Relaxed structures from a DFT study of these cases:
- bis(cyclopentadienyl)ruthenium adsorbed on a full inhibitor layer of pyridine (bound by pyridine → C5H4N* + ½ H2; 4.5 per nm²) on bare TiN(100)
- the reaction RuCp2 → C10H9Ru* + H* (by C-H scission, with the H going to the surface's N; RuCp2 = bis(cyclopentadienyl)ruthenium) at a full inhibitor layer of pyridine (bound by pyridine → C5H4N* + ½ H2; 4.5 per nm²) on bare TiN(100)
- the reaction RuCp2 → C10H9Ru* + H* (by C-H scission, on the surface's metal atoms; RuCp2 = bis(cyclopentadienyl)ruthenium) at a full inhibitor layer of pyridine (bound by pyridine → C5H4N* + ½ H2; 4.5 per nm²) on bare TiN(100)
- the reaction [C5H4N]* + RuCp2 → C5H5* + [C5H4N]Ru(C5H5)* (RuCp2 = bis(cyclopentadienyl)ruthenium) at a full inhibitor layer of pyridine (bound by pyridine → C5H4N* + ½ H2; 4.5 per nm²) on bare TiN(100)
- bis(cyclopentadienyl)ruthenium adsorbed on a full inhibitor layer of pyridine (bound by pyridine → C5H4N* + ½ H2; 4.5 per nm²), less one molecule per cell, on bare TiN(100)
- the reaction RuCp2 → C10H9Ru* + H* (by C-H scission, with the H going to the surface's N; RuCp2 = bis(cyclopentadienyl)ruthenium) at a full inhibitor layer of pyridine (bound by pyridine → C5H4N* + ½ H2; 4.5 per nm²), less one molecule per cell, on bare TiN(100)
- the reaction RuCp2 → C10H9Ru* + H* (by C-H scission, on the surface's metal atoms; RuCp2 = bis(cyclopentadienyl)ruthenium) at a full inhibitor layer of pyridine (bound by pyridine → C5H4N* + ½ H2; 4.5 per nm²), less one molecule per cell, on bare TiN(100)
- the reaction [C5H4N]* + RuCp2 → C5H5* + [C5H4N]Ru(C5H5)* (RuCp2 = bis(cyclopentadienyl)ruthenium) at a full inhibitor layer of pyridine (bound by pyridine → C5H4N* + ½ H2; 4.5 per nm²), less one molecule per cell, on bare TiN(100)

They can include metastable forms and reference structures, such as a clean host or a free molecule. Learned potentials proposed many of the starting structures, and made any amorphous part.

A slab (C45H38N87RuTi80), relaxed in r2SCAN+rVV10 with the first 80 atoms held:
251
Lattice="13.3585 0 0 0 13.3585 0 0 0 30" pbc="T T F"
N 0 0 6
N 6.679 0 6
Ti 4.676 0.668 6
Ti 11.355 0.668 6
N 2.672 1.336 6
N 9.351 1.336 6
Ti 0.668 2.004 6
Ti 7.347 2.004 6
N 5.343 2.672 6
N 12.023 2.672 6
Ti 3.34 3.34 6
Ti 10.019 3.34 6
N 1.336 4.008 6
N 8.015 4.008 6
Ti 6.011 4.676 6
Ti 12.691 4.676 6
N 4.008 5.343 6
N 10.687 5.343 6
Ti 2.004 6.011 6
Ti 8.683 6.011 6
N 0 6.679 6
N 6.679 6.679 6
Ti 4.676 7.347 6
Ti 11.355 7.347 6
N 2.672 8.015 6
N 9.351 8.015 6
Ti 0.668 8.683 6
Ti 7.347 8.683 6
N 5.343 9.351 6
N 12.023 9.351 6
Ti 3.34 10.019 6
Ti 10.019 10.019 6
N 1.336 10.687 6
N 8.015 10.687 6
Ti 6.011 11.355 6
Ti 12.691 11.355 6
N 4.008 12.023 6
N 10.687 12.023 6
Ti 2.004 12.691 6
Ti 8.683 12.691 6
Ti 0 0 8.112
Ti 6.679 0 8.112
N 4.676 0.668 8.112
N 11.355 0.668 8.112
Ti 2.672 1.336 8.112
Ti 9.351 1.336 8.112
N 0.668 2.004 8.112
N 7.347 2.004 8.112
Ti 5.343 2.672 8.112
Ti 12.023 2.672 8.112
N 3.34 3.34 8.112
N 10.019 3.34 8.112
Ti 1.336 4.008 8.112
Ti 8.015 4.008 8.112
N 6.011 4.676 8.112
N 12.691 4.676 8.112
Ti 4.008 5.343 8.112
Ti 10.687 5.343 8.112
N 2.004 6.011 8.112
N 8.683 6.011 8.112
Ti 0 6.679 8.112
Ti 6.679 6.679 8.112
N 4.676 7.347 8.112
N 11.355 7.347 8.112
Ti 2.672 8.015 8.112
Ti 9.351 8.015 8.112
N 0.668 8.683 8.112
N 7.347 8.683 8.112
Ti 5.343 9.351 8.112
Ti 12.023 9.351 8.112
N 3.34 10.019 8.112
N 10.019 10.019 8.112
Ti 1.336 10.687 8.112
Ti 8.015 10.687 8.112
N 6.011 11.355 8.112
N 12.691 11.355 8.112
Ti 4.008 12.023 8.112
Ti 10.687 12.023 8.112
N 2.004 12.691 8.112
N 8.683 12.691 8.112
Ti 4.683 0.657 10.237
Ti 11.368 0.673 10.228
Ti 7.331 2.002 10.229
Ti 10.025 3.349 10.238
N 8.023 4.012 10.245
Ti 6.03 4.668 10.226
Ti 12.716 4.672 10.228
N 10.687 5.348 10.249
Ti 1.98 6.009 10.234
Ti 8.658 6.034 10.221
N 6.671 6.677 10.245
N 13.354 6.677 10.241
Ti 4.674 7.34 10.24
Ti 11.355 7.345 10.234
N 2.677 8.007 10.247
N 9.353 8.026 10.247
Ti 0.681 8.648 10.205
Ti 7.352 8.68 10.241
N 12.016 9.354 10.239
Ti 3.346 10.014 10.231
Ti 9.986 10.045 10.223
N 1.333 10.689 10.234
Ti 12.667 11.376 10.214
N 10.68 12.034 10.246
Ti 2.007 12.725 10.229
Ti 8.679 12.673 10.246
N 6.685 0.001 10.259
N 13.356 0.001 10.253
N 2.673 1.333 10.258
N 9.351 1.336 10.255
Ti 0.658 1.994 10.253
N 5.338 2.668 10.251
N 12.026 2.678 10.252
Ti 3.329 3.305 10.257
N 1.34 3.996 10.26
N 4.002 5.329 10.256
N 5.345 9.353 10.259
N 8.004 10.685 10.266
Ti 6.027 11.374 10.253
N 4.009 12.018 10.251
N 4.689 0.661 12.236
Ti 9.357 1.35 12.243
Ti 4 5.33 12.241
Ti 10.693 5.356 12.236
Ti 12.02 9.354 12.215
Ti 1.341 10.681 12.205
N 11.342 0.708 12.296
N 0.686 1.962 12.315
N 7.391 2.039 12.268
N 5.984 4.647 12.29
N 12.679 4.718 12.281
N 2.015 5.974 12.302
N 8.719 6.042 12.27
N 7.307 8.649 12.29
N 0.651 8.721 12.256
Ti 5.328 9.341 12.252
N 10.046 10.045 12.289
N 12.706 11.316 12.265
N 1.959 12.661 12.288
Ti 6.69 0.012 12.442
Ti 2.684 1.311 12.443
Ti 5.351 2.667 12.366
Ti 12.02 2.685 12.424
N 3.339 3.331 12.443
N 10.024 3.354 12.418
Ti 1.327 3.99 12.382
Ti 8.03 4.033 12.353
Ti 0.001 6.7 12.408
Ti 6.662 6.664 12.414
N 4.667 7.332 12.417
N 11.354 7.358 12.41
Ti 2.662 8.005 12.356
Ti 9.359 8.031 12.354
N 3.327 10.014 12.405
N 6.009 11.346 12.433
Ti 3.999 12.006 12.357
Ti 10.674 12.024 12.415
N 8.683 12.699 12.423
Ti 13.332 13.339 12.379
Ti 7.994 10.669 12.452
N 5.775 2.077 14.427
N 7.801 4.765 14.427
N 1.967 7.717 14.428
N 9.096 8.699 14.425
N 3.634 12.606 14.41
C 3.129 0.52 14.473
C 6.463 0.889 14.467
C 12.749 3.085 14.47
N 0.615 3.707 14.458
C 7.06 5.923 14.46
C 0.708 7.17 14.451
C 8.289 9.81 14.492
C 11.419 12.32 14.455
N 12.655 12.909 14.454
H 8.921 3.345 15.419
H 4.998 3.719 15.406
H 10.215 7.248 15.366
H 3.594 8.477 15.44
H 4.273 10.89 15.352
H 0.922 0.231 15.511
C 5.546 2.788 15.534
C 8.332 4.25 15.54
H 2.169 4.589 15.492
C 9.573 8.111 15.524
C 3.887 11.894 15.513
C 1.215 4.075 15.594
C 2.59 8.076 15.556
C 13.319 13.107 15.597
C 6.981 0.491 15.704
C 2.982 1.078 15.748
H 11.216 2.298 15.748
C 12.169 2.819 15.714
C 6.783 6.475 15.713
H 12.451 6.601 15.741
C 0.084 7.042 15.696
H 9.894 11.485 15.7
C 10.872 11.947 15.686
H 2.622 2.096 15.832
H 6.187 7.383 15.768
C 7.839 10.182 15.766
H 7.588 12.952 15.752
H 7.121 10.992 15.852
C 5.994 2.389 16.781
C 0.666 3.829 16.842
C 8.133 4.815 16.79
C 2.003 7.956 16.805
C 9.253 8.545 16.799
C 3.686 12.396 16.787
C 12.821 12.726 16.832
C 3.251 0.353 16.899
C 6.747 1.225 16.861
C 12.798 3.179 16.901
C 7.314 5.934 16.879
C 0.713 7.439 16.869
C 8.326 9.571 16.919
C 11.566 12.134 16.876
H 4.889 9.523 17.251
H 5.784 2.999 17.651
H 1.191 4.148 17.735
H 8.587 4.365 17.664
H 9.677 8.051 17.664
H 2.54 8.278 17.69
H 3.874 11.777 17.655
H 0.052 12.9 17.725
H 7.152 0.897 17.814
H 7.116 6.4 17.84
H 0.208 7.337 17.825
H 11.134 11.815 17.821
H 3.118 0.809 17.876
H 12.339 2.955 17.859
H 7.99 9.894 17.898
C 5.142 9.426 18.296
H 1.51 10.57 18.263
H 4.601 7.301 18.753
H 5.959 11.45 18.8
C 4.996 8.247 19.091
C 5.714 10.447 19.118
C 1.809 10.491 19.298
H 2.62 12.53 19.745
H 1.262 8.385 19.833
Ru 3.794 9.855 19.957
C 1.681 9.335 20.128
C 2.399 11.528 20.084
C 5.479 8.539 20.405
C 5.925 9.897 20.42
H 5.504 7.854 21.238
H 6.347 10.417 21.267
C 2.192 9.657 21.423
C 2.636 11.014 21.395
H 3.071 11.557 22.221
H 2.23 8.993 22.273

A slab (C45H38N87RuTi80), relaxed in r2SCAN+rVV10 with the first 80 atoms held:
251
Lattice="13.3585 0 0 0 13.3585 0 0 0 30" pbc="T T F"
N 0 0 6
N 6.679 0 6
Ti 4.676 0.668 6
Ti 11.355 0.668 6
N 2.672 1.336 6
N 9.351 1.336 6
Ti 0.668 2.004 6
Ti 7.347 2.004 6
N 5.343 2.672 6
N 12.023 2.672 6
Ti 3.34 3.34 6
Ti 10.019 3.34 6
N 1.336 4.008 6
N 8.015 4.008 6
Ti 6.011 4.676 6
Ti 12.691 4.676 6
N 4.008 5.343 6
N 10.687 5.343 6
Ti 2.004 6.011 6
Ti 8.683 6.011 6
N 0 6.679 6
N 6.679 6.679 6
Ti 4.676 7.347 6
Ti 11.355 7.347 6
N 2.672 8.015 6
N 9.351 8.015 6
Ti 0.668 8.683 6
Ti 7.347 8.683 6
N 5.343 9.351 6
N 12.023 9.351 6
Ti 3.34 10.019 6
Ti 10.019 10.019 6
N 1.336 10.687 6
N 8.015 10.687 6
Ti 6.011 11.355 6
Ti 12.691 11.355 6
N 4.008 12.023 6
N 10.687 12.023 6
Ti 2.004 12.691 6
Ti 8.683 12.691 6
Ti 0 0 8.112
Ti 6.679 0 8.112
N 4.676 0.668 8.112
N 11.355 0.668 8.112
Ti 2.672 1.336 8.112
Ti 9.351 1.336 8.112
N 0.668 2.004 8.112
N 7.347 2.004 8.112
Ti 5.343 2.672 8.112
Ti 12.023 2.672 8.112
N 3.34 3.34 8.112
N 10.019 3.34 8.112
Ti 1.336 4.008 8.112
Ti 8.015 4.008 8.112
N 6.011 4.676 8.112
N 12.691 4.676 8.112
Ti 4.008 5.343 8.112
Ti 10.687 5.343 8.112
N 2.004 6.011 8.112
N 8.683 6.011 8.112
Ti 0 6.679 8.112
Ti 6.679 6.679 8.112
N 4.676 7.347 8.112
N 11.355 7.347 8.112
Ti 2.672 8.015 8.112
Ti 9.351 8.015 8.112
N 0.668 8.683 8.112
N 7.347 8.683 8.112
Ti 5.343 9.351 8.112
Ti 12.023 9.351 8.112
N 3.34 10.019 8.112
N 10.019 10.019 8.112
Ti 1.336 10.687 8.112
Ti 8.015 10.687 8.112
N 6.011 11.355 8.112
N 12.691 11.355 8.112
Ti 4.008 12.023 8.112
Ti 10.687 12.023 8.112
N 2.004 12.691 8.112
N 8.683 12.691 8.112
N 6.688 0.004 10.236
Ti 4.677 0.657 10.231
Ti 11.374 0.671 10.223
N 2.67 1.34 10.244
N 9.347 1.331 10.239
Ti 0.649 1.995 10.239
Ti 7.322 2.012 10.221
N 12.023 2.676 10.224
Ti 10.027 3.339 10.22
N 8.013 4.013 10.247
Ti 12.703 4.672 10.221
N 10.683 5.348 10.238
Ti 2.003 5.998 10.247
Ti 8.651 6.034 10.224
N 13.353 6.672 10.24
Ti 4.694 7.302 10.241
Ti 11.357 7.362 10.224
N 2.68 8.009 10.249
Ti 0.655 8.655 10.206
Ti 7.354 8.691 10.239
N 5.345 9.347 10.25
N 12.023 9.352 10.245
Ti 3.357 10.034 10.228
Ti 10.025 10.029 10.237
N 1.335 10.69 10.233
N 8.018 10.683 10.25
Ti 6.02 11.374 10.246
Ti 12.666 11.355 10.225
N 10.688 12.029 10.243
Ti 2.004 12.725 10.227
Ti 8.687 12.663 10.226
N 5.338 2.666 10.271
Ti 3.352 3.33 10.259
N 1.338 3.995 10.269
Ti 5.993 4.675 10.262
N 3.999 5.332 10.278
N 6.676 6.674 10.251
N 9.355 8.029 10.251
N 4.007 12.028 10.26
N 13.356 13.355 10.254
N 4.694 0.659 12.232
Ti 9.356 1.346 12.221
Ti 10.671 5.339 12.221
Ti 2.593 8.018 12.236
Ti 5.347 9.437 12.237
Ti 1.353 10.702 12.201
N 11.339 0.7 12.268
N 7.389 2.039 12.263
Ti 1.293 3.988 12.304
N 5.976 4.645 12.327
N 12.682 4.687 12.348
N 1.979 6.011 12.334
N 8.739 6.03 12.267
N 11.316 7.349 12.289
N 0.704 8.69 12.279
N 7.325 8.656 12.293
N 10.057 10.049 12.301
N 12.715 11.314 12.285
N 1.962 12.666 12.303
Ti 2.647 1.339 12.402
N 0.662 1.985 12.356
Ti 5.367 2.609 12.414
Ti 12.007 2.679 12.406
N 3.326 3.312 12.432
N 10.009 3.339 12.369
Ti 8.019 3.995 12.356
Ti 6.796 6.663 12.408
Ti 13.31 6.662 12.404
Ti 9.394 8.078 12.377
Ti 12.084 9.342 12.365
N 3.338 10.027 12.367
Ti 8.013 10.683 12.421
N 6.014 11.36 12.437
Ti 10.674 12.018 12.408
Ti 3.996 12.063 12.395
N 8.698 12.697 12.39
Ti 6.718 13.336 12.387
Ti 13.335 13.343 12.379
Ti 3.972 5.217 12.482
N 4.689 7.38 12.495
H 4.571 7.216 13.521
C 3.058 0.693 14.423
C 6.688 0.758 14.404
N 7.819 4.71 14.413
C 7.307 5.984 14.433
N 5.869 1.848 14.503
C 12.845 7.34 14.462
N 12.523 8.672 14.452
N 9.108 8.824 14.464
C 8.275 9.918 14.457
C 11.36 12.42 14.454
N 3.671 12.831 14.481
N 12.636 12.913 14.456
C 12.145 2.739 14.561
H 2.612 9.58 14.579
C 3.663 5.43 14.682
H 1.454 5.763 14.706
H 5.312 9.195 14.786
H 10.203 1.901 14.969
N 13.3 3.189 15.104
C 2.352 5.578 15.265
C 11.106 2.319 15.406
H 8.597 3.097 15.428
H 8.137 12.929 15.424
H 0.959 0.081 15.519
C 7.416 0.368 15.53
H 2.351 2.363 15.546
C 8.24 4.114 15.531
H 10.237 7.477 15.54
C 3.144 9.247 15.456
H 12.217 10.411 15.501
C 2.811 1.384 15.612
C 9.573 8.333 15.612
C 4.561 9.049 15.555
C 12.405 9.353 15.595
H 4.579 11.387 15.646
C 13.304 13.075 15.603
C 5.633 2.388 15.699
H 4.902 3.18 15.724
H 12.941 5.603 15.714
C 7.29 6.648 15.657
C 12.797 6.676 15.694
H 6.907 7.658 15.688
C 7.777 10.361 15.685
H 7.034 11.15 15.695
H 9.748 11.78 15.704
C 10.749 12.189 15.69
C 4.047 12.329 15.665
H 5.585 5.135 15.787
C 4.523 5.264 15.825
Ru 3.564 7.192 16.094
C 0.063 3.214 16.437
C 2.407 5.478 16.689
C 2.581 9.044 16.746
C 3.139 0.834 16.842
C 7.226 0.979 16.765
C 11.214 2.402 16.782
H 1.023 3.543 16.821
C 8.217 4.742 16.765
C 7.741 6.043 16.823
C 12.468 8.747 16.84
C 9.222 8.856 16.85
C 12.743 12.814 16.844
C 6.273 1.98 16.86
C 12.606 7.367 16.884
C 4.867 8.735 16.915
C 8.259 9.85 16.888
C 11.422 12.392 16.888
C 3.776 12.957 16.869
C 3.772 5.267 17.042
H 1.534 9.115 16.989
C 12.41 2.863 17.318
H 5.848 8.551 17.321
H 10.396 2.089 17.425
H 1.578 5.583 17.372
H 7.797 0.664 17.634
H 8.569 4.216 17.644
C 3.64 8.721 17.644
H 9.659 8.441 17.748
H 12.359 9.35 17.733
H 13.333 12.969 17.738
H 2.928 1.37 17.763
H 6.038 2.471 17.797
H 7.714 6.579 17.767
H 12.584 6.835 17.831
H 7.898 10.239 17.836
H 10.931 12.193 17.837
H 4.086 12.49 17.795
H 4.171 5.157 18.041
H 12.571 2.928 18.388
H 3.534 8.5 18.696

A slab (C45H38N87RuTi80), relaxed in r2SCAN+rVV10 with the first 80 atoms held:
251
Lattice="13.3585 0 0 0 13.3585 0 0 0 30" pbc="T T F"
N 0 0 6
N 6.679 0 6
Ti 4.676 0.668 6
Ti 11.355 0.668 6
N 2.672 1.336 6
N 9.351 1.336 6
Ti 0.668 2.004 6
Ti 7.347 2.004 6
N 5.343 2.672 6
N 12.023 2.672 6
Ti 3.34 3.34 6
Ti 10.019 3.34 6
N 1.336 4.008 6
N 8.015 4.008 6
Ti 6.011 4.676 6
Ti 12.691 4.676 6
N 4.008 5.343 6
N 10.687 5.343 6
Ti 2.004 6.011 6
Ti 8.683 6.011 6
N 0 6.679 6
N 6.679 6.679 6
Ti 4.676 7.347 6
Ti 11.355 7.347 6
N 2.672 8.015 6
N 9.351 8.015 6
Ti 0.668 8.683 6
Ti 7.347 8.683 6
N 5.343 9.351 6
N 12.023 9.351 6
Ti 3.34 10.019 6
Ti 10.019 10.019 6
N 1.336 10.687 6
N 8.015 10.687 6
Ti 6.011 11.355 6
Ti 12.691 11.355 6
N 4.008 12.023 6
N 10.687 12.023 6
Ti 2.004 12.691 6
Ti 8.683 12.691 6
Ti 0 0 8.112
Ti 6.679 0 8.112
N 4.676 0.668 8.112
N 11.355 0.668 8.112
Ti 2.672 1.336 8.112
Ti 9.351 1.336 8.112
N 0.668 2.004 8.112
N 7.347 2.004 8.112
Ti 5.343 2.672 8.112
Ti 12.023 2.672 8.112
N 3.34 3.34 8.112
N 10.019 3.34 8.112
Ti 1.336 4.008 8.112
Ti 8.015 4.008 8.112
N 6.011 4.676 8.112
N 12.691 4.676 8.112
Ti 4.008 5.343 8.112
Ti 10.687 5.343 8.112
N 2.004 6.011 8.112
N 8.683 6.011 8.112
Ti 0 6.679 8.112
Ti 6.679 6.679 8.112
N 4.676 7.347 8.112
N 11.355 7.347 8.112
Ti 2.672 8.015 8.112
Ti 9.351 8.015 8.112
N 0.668 8.683 8.112
N 7.347 8.683 8.112
Ti 5.343 9.351 8.112
Ti 12.023 9.351 8.112
N 3.34 10.019 8.112
N 10.019 10.019 8.112
Ti 1.336 10.687 8.112
Ti 8.015 10.687 8.112
N 6.011 11.355 8.112
N 12.691 11.355 8.112
Ti 4.008 12.023 8.112
Ti 10.687 12.023 8.112
N 2.004 12.691 8.112
N 8.683 12.691 8.112
Ti 4.685 0.656 10.225
Ti 11.378 0.663 10.22
N 9.353 1.328 10.238
Ti 0.66 2.004 10.247
Ti 7.328 2.002 10.205
N 12.026 2.675 10.23
Ti 10.025 3.34 10.211
N 8.021 4.012 10.219
Ti 6.018 4.674 10.239
Ti 12.715 4.671 10.221
N 10.682 5.351 10.234
Ti 1.973 5.991 10.249
Ti 8.643 6.049 10.22
N 13.349 6.674 10.24
Ti 4.712 7.347 10.247
Ti 11.361 7.364 10.223
N 2.677 8.005 10.246
Ti 0.653 8.658 10.202
N 12.018 9.353 10.242
Ti 3.387 10.026 10.224
Ti 10.017 10.03 10.246
N 1.341 10.69 10.233
Ti 12.657 11.353 10.219
Ti 2.007 12.727 10.226
Ti 8.685 12.662 10.233
N 0.002 13.354 10.246
N 6.688 13.352 10.245
N 2.673 1.332 10.251
N 5.335 2.669 10.251
Ti 3.326 3.308 10.265
N 1.334 3.994 10.273
N 3.999 5.334 10.257
N 6.673 6.68 10.273
N 9.343 8.034 10.256
Ti 7.318 8.697 10.286
N 5.343 9.351 10.288
N 8.015 10.68 10.266
Ti 6.018 11.35 10.258
N 4.012 12.028 10.254
N 10.685 12.028 10.25
N 4.704 0.678 12.217
Ti 9.36 1.339 12.219
N 7.396 2.039 12.231
Ti 3.962 5.244 12.246
Ti 10.665 5.348 12.209
Ti 2.586 8.012 12.227
Ti 1.352 10.701 12.193
N 11.348 0.707 12.274
N 0.676 1.958 12.309
Ti 8.038 3.981 12.304
N 5.987 4.636 12.314
N 12.663 4.706 12.294
N 8.729 6.039 12.274
N 11.305 7.35 12.283
N 0.701 8.691 12.272
N 7.308 8.656 12.34
N 3.312 10.028 12.305
N 10.064 10.046 12.295
N 12.712 11.317 12.286
N 1.975 12.661 12.319
Ti 6.717 0.009 12.401
Ti 2.661 1.326 12.432
Ti 5.358 2.637 12.374
Ti 11.992 2.678 12.382
N 10.023 3.336 12.371
Ti 1.287 3.982 12.415
N 1.984 6 12.402
Ti 13.311 6.665 12.403
Ti 9.377 8.063 12.382
Ti 12.073 9.349 12.358
Ti 8.028 10.7 12.448
Ti 10.692 12.04 12.431
Ti 4.008 12.063 12.377
N 8.7 12.706 12.412
Ti 13.352 13.333 12.361
N 3.325 3.317 12.455
Ti 6.788 6.602 12.466
N 4.656 7.28 12.479
Ti 5.317 9.452 12.488
N 6.015 11.368 12.459
H 4.641 7.496 13.505
N 8.024 4.593 14.347
C 6.687 0.929 14.406
N 5.88 2.034 14.448
C 12.601 2.98 14.445
C 12.805 7.363 14.448
N 12.498 8.701 14.434
N 3.878 12.838 14.421
N 12.721 12.943 14.433
C 3.164 0.644 14.465
N 0.484 3.555 14.54
C 7.324 5.76 14.535
N 9.11 8.789 14.455
C 8.453 9.995 14.475
C 11.419 12.518 14.481
H 4.379 5.36 14.652
C 4.697 9.326 14.672
H 2.514 9.915 14.693
H 1.814 6.345 14.786
H 9.31 3.14 15.017
C 3.423 9.716 15.245
C 8.771 4.035 15.302
H 5.194 11.555 15.341
H 1.114 0.032 15.413
C 7.492 0.674 15.523
H 5.054 3.568 15.547
C 3.854 5.755 15.516
H 10.019 7.254 15.486
H 12.185 10.45 15.472
C 4.547 12.406 15.494
C 0.083 13.097 15.549
H 8.222 13.239 15.458
H 10.984 2.112 15.553
C 11.934 2.631 15.623
C 5.748 2.739 15.577
C 2.524 6.284 15.595
C 9.498 8.201 15.586
C 12.366 9.388 15.571
C 3.029 1.263 15.706
C 1.028 3.748 15.746
H 12.818 5.626 15.703
C 12.692 6.7 15.672
C 8.171 10.555 15.721
C 10.836 12.418 15.748
H 2.453 2.17 15.769
H 2.026 4.158 15.762
C 7.322 6.245 15.844
H 6.576 8.891 15.775
C 5.548 9.188 15.823
H 7.577 11.46 15.761
H 9.807 12.101 15.817
H 6.724 7.111 16.076
Ru 3.903 7.82 16.157
C 8.854 4.554 16.581
C 7.38 1.42 16.688
C 6.449 2.448 16.734
C 3.521 9.869 16.663
C 4.436 13.002 16.738
C 4.427 5.789 16.826
C 9.269 8.757 16.837
C 12.393 8.78 16.817
C 12.912 12.921 16.817
C 3.622 0.759 16.853
C 12.482 2.88 16.874
C 0.384 3.453 16.938
C 8.069 5.659 16.862
C 12.472 7.396 16.856
C 8.584 9.957 16.906
C 11.562 12.617 16.916
C 2.285 6.638 16.959
C 4.862 9.544 17.028
H 5.413 5.45 17.091
H 9.488 4.081 17.321
H 1.385 7.081 17.344
H 2.727 10.183 17.324
H 8.014 1.206 17.544
H 6.302 3.053 17.619
H 4.99 12.599 17.576
C 3.46 6.345 17.71
H 9.621 8.243 17.722
H 12.275 9.382 17.709
H 0.187 13.057 17.685
H 3.496 1.262 17.808
H 11.949 2.604 17.779
H 12.397 6.861 17.799
H 0.883 3.658 17.878
H 8.057 6.091 17.859
H 8.36 10.416 17.865
H 11.084 12.505 17.886
H 5.276 9.554 18.027
H 3.599 6.523 18.765
